Relaxed surfaces of PdSbSe (P213)

Miller indices refer to the conventional cell with roughly a = 6.4 Å. A slab's termination, or an adsorbate's site, needn't be the most stable one. Unless it was free, the lattice is the bulk crystal's, which may come from another functional.

A (100) slab with O added as an adsorbate (1 O, 8 Pd, 8 Sb and 8 Se atoms), relaxed in RPBE with the first 16 atoms held:
25
Lattice="6.4829 0 0 0 6.4829 0 0 0 25.593" pbc="T T F"
Sb 2.365 1.017 5.917
Se 0.804 4.143 5.94
Pd 0.013 0.059 6.778
Pd 3.138 3.378 6.841
Sb 5.696 2.553 7.342
Se 3.956 5.831 7.297
Se 2.425 2.329 9.2
Sb 0.788 5.582 9.171
Pd 0.003 3.097 9.938
Pd 3.245 6.374 9.937
Se 5.707 0.64 10.722
Sb 4.004 3.897 10.689
Sb 2.479 0.655 12.404
Se 0.776 3.881 12.371
Pd 3.238 3.132 13.155
Pd 6.48 6.339 13.155
Sb 5.712 2.319 13.93
Se 4.041 5.576 13.92
Se 2.428 2.6 15.693
Sb 0.737 5.766 15.706
Pd 3.219 0.155 16.246
Pd 0.077 3.2 16.345
Se 5.631 0.823 17.105
Sb 3.285 4.362 17.583
O 5.161 3.921 17.659

A (100) slab with O added as an adsorbate (1 O, 8 Pd, 8 Sb and 8 Se atoms), relaxed in RPBE with the first 16 atoms held:
25
Lattice="6.4829 0 0 0 6.4829 0 0 0 25.593" pbc="T T F"
Sb 2.365 1.017 5.917
Se 0.804 4.143 5.94
Pd 0.013 0.059 6.778
Pd 3.138 3.378 6.841
Sb 5.696 2.553 7.342
Se 3.956 5.831 7.297
Se 2.425 2.329 9.2
Sb 0.788 5.582 9.171
Pd 0.003 3.097 9.938
Pd 3.245 6.374 9.937
Se 5.707 0.64 10.722
Sb 4.004 3.897 10.689
Sb 2.479 0.655 12.404
Se 0.776 3.881 12.371
Pd 3.238 3.132 13.155
Pd 6.48 6.339 13.155
Sb 5.701 2.332 13.921
Se 4.048 5.575 13.867
Se 2.471 2.544 15.722
Sb 0.792 5.821 15.747
Pd 3.318 0.195 16.257
Pd 0.023 3.28 16.307
Se 5.662 0.945 17.134
Sb 4.145 4.283 17.158
O 3.805 3.874 18.923

A (100) slab (8 Pd, 8 Sb and 8 Se atoms), relaxed in RPBE with the first 16 atoms held:
24
Lattice="6.4829 0 0 0 6.4829 0 0 0 25.593" pbc="T T F"
Sb 2.365 1.017 5.917
Se 0.804 4.143 5.94
Pd 0.013 0.059 6.778
Pd 3.138 3.378 6.841
Sb 5.696 2.553 7.342
Se 3.956 5.831 7.297
Se 2.425 2.329 9.2
Sb 0.788 5.582 9.171
Pd 0.003 3.097 9.938
Pd 3.245 6.374 9.937
Se 5.707 0.64 10.722
Sb 4.004 3.897 10.689
Sb 2.479 0.655 12.404
Se 0.776 3.881 12.371
Pd 3.238 3.132 13.155
Pd 6.48 6.339 13.155
Sb 5.695 2.339 13.924
Se 4.057 5.572 13.894
Sb 0.79 5.796 15.747
Se 2.532 2.587 15.797
Pd 3.351 0.133 16.251
Pd 6.476 3.302 16.313
Se 5.684 0.901 17.152
Sb 4.125 4.256 17.177

A (100) slab with O2H added as an adsorbate (1 H, 2 O, 8 Pd, 8 Sb and 8 Se atoms), relaxed in RPBE with the first 16 atoms held:
27
Lattice="6.4829 0 0 0 6.4829 0 0 0 25.593" pbc="T T F"
Sb 2.365 1.017 5.917
Se 0.804 4.143 5.94
Pd 0.013 0.059 6.778
Pd 3.138 3.378 6.841
Sb 5.696 2.553 7.342
Se 3.956 5.831 7.297
Se 2.425 2.329 9.2
Sb 0.788 5.582 9.171
Pd 0.003 3.097 9.938
Pd 3.245 6.374 9.937
Se 5.707 0.64 10.722
Sb 4.004 3.897 10.689
Sb 2.479 0.655 12.404
Se 0.776 3.881 12.371
Pd 3.238 3.132 13.155
Pd 6.48 6.339 13.155
Se 4.049 5.566 13.849
Sb 5.699 2.332 13.916
Se 2.416 2.566 15.826
Sb 0.746 5.833 15.78
Pd 3.225 0.227 16.405
Pd 6.453 3.293 16.367
Sb 4.104 4.317 17.029
Se 5.623 0.935 17.207
O 3.863 3.746 18.997
O 2.576 4.281 19.485
H 2.897 4.991 20.075
